Relaxed structures: CdSe/CdSe0.75Te0.25 on ZnTe(001)

Each layer is strained to the substrate's lattice, and an alloy is one quasirandom cell.

Bulk CdSe0.75Te0.25, strained in its (001) plane (16 Cd, 12 Se and 4 Te atoms), relaxed in r2SCAN+rVV10:
32
Lattice="8.6083 0 0 0 8.6083 0 0 0 12.8048" pbc="T T T"
Cd 0.099 4.297 0.713
Cd 4.206 4.306 0.736
Cd 0.01 0.008 0.809
Cd 4.292 -0.001 0.829
Se 2.139 0.024 2.371
Se 6.468 0.027 2.368
Se 2.14 4.278 2.375
Te 6.469 4.282 2.371
Cd 2.064 6.457 3.858
Cd 2.15 2.148 3.954
Cd 6.55 6.549 3.991
Cd 6.46 2.065 4.081
Se 0.049 2.139 5.572
Se 4.258 2.14 5.566
Se 0.053 6.467 5.576
Te 4.259 6.468 5.573
Cd 0.1 0.001 7.137
Cd 0.09 4.301 7.12
Cd 4.203 0.093 7.232
Cd 4.214 4.212 7.212
Se 2.124 0.011 8.837
Te 6.48 0.012 8.831
Se 2.126 4.292 8.833
Te 6.48 4.292 8.831
Cd 2.145 2.144 10.394
Cd 2.152 6.463 10.377
Cd 6.461 2.152 10.609
Cd 6.452 6.456 10.586
Se 0.065 2.126 12.032
Se 4.24 2.128 12.037
Se 0.062 6.482 12.03
Se 4.24 6.482 12.034

A superlattice of the two layers (48 Cd, 42 Se and 6 Te atoms), relaxed in r2SCAN:
96
Lattice="8.6083 0 0 0 8.6083 0 0 0 37.6744" pbc="T T T"
Cd 0.017 0.006 0.736
Cd 8.606 4.297 0.698
Cd 4.287 0.083 0.828
Cd 4.308 4.219 0.788
Se 2.125 0.017 2.336
Se 6.482 0.016 2.301
Se 2.127 4.286 2.289
Se 6.483 4.285 2.29
Cd 2.149 6.441 3.83
Cd 6.461 6.452 3.821
Cd 2.132 2.165 3.87
Cd 6.477 2.153 3.86
Se 4.307 2.154 5.379
Se 8.605 2.154 5.42
Se 4.308 6.452 5.364
Se 8.606 6.452 5.376
Cd -0.001 4.316 6.937
Cd 4.306 4.307 6.918
Cd 0 8.595 6.932
Cd 4.305 8.603 6.914
Se 2.157 4.306 8.465
Se 6.452 4.306 8.465
Se 2.158 8.605 8.465
Se 6.451 8.605 8.465
Cd 2.153 2.152 10.005
Cd 6.456 2.153 10.002
Cd 2.153 6.455 10.008
Cd 6.456 6.454 10.006
Se 4.306 2.157 11.545
Se 8.607 2.157 11.545
Se 4.306 6.45 11.544
Se 8.607 6.45 11.546
Cd 0.001 4.304 13.097
Cd 4.304 4.305 13.092
Cd 4.315 8.605 13.072
Cd 8.599 8.607 13.077
Se 2.155 4.309 14.639
Se 6.453 4.309 14.639
Se 2.156 8.601 14.591
Se 6.454 8.602 14.627
Cd 2.169 2.128 16.142
Cd 6.44 2.149 16.165
Cd 2.155 6.479 16.162
Cd 6.453 6.459 16.185
Se 0.01 2.119 17.663
Se 4.294 2.123 17.714
Se 0.01 6.486 17.711
Se 4.294 6.487 17.723
Cd 0.069 4.281 19.17
Cd 4.232 4.304 19.214
Cd 4.317 0.003 19.315
Cd 8.592 0.022 19.276
Se 2.133 0.028 20.818
Se 2.132 4.274 20.814
Se 6.473 0.035 20.87
Te 6.474 4.28 20.867
Cd 2.07 6.454 22.305
Cd 2.149 2.151 22.409
Cd 6.554 6.549 22.474
Cd 6.459 2.071 22.576
Se 0.059 2.14 24.045
Se 4.246 2.142 24.039
Se 0.067 6.467 24.041
Te 4.252 6.47 24.036
Cd 0.087 4.304 25.587
Cd 0.097 8.606 25.605
Cd 4.204 0.09 25.7
Cd 4.216 4.218 25.681
Se 2.124 0.01 27.302
Te 6.479 0.012 27.3
Se 2.127 4.294 27.296
Te 6.48 4.293 27.3
Cd 2.153 6.462 28.837
Cd 2.147 2.146 28.851
Cd 6.458 2.153 29.08
Cd 6.452 6.457 29.058
Se 0.07 2.128 30.492
Se 4.233 2.128 30.503
Se 0.067 6.481 30.496
Se 4.234 6.482 30.5
Cd 0.108 4.296 31.982
Cd 4.194 4.308 32.008
Cd 0.022 0.011 32.075
Cd 4.281 8.607 32.101
Se 6.469 0.034 33.61
Te 6.468 4.282 33.618
Se 2.137 0.026 33.662
Se 2.138 4.274 33.667
Cd 2.054 6.456 35.152
Cd 6.562 6.554 35.222
Cd 2.151 2.146 35.259
Cd 6.454 2.068 35.323
Se 0.015 2.134 36.837
Se 4.287 2.134 36.84
Se 0.023 6.473 36.85
Te 4.289 6.473 36.825
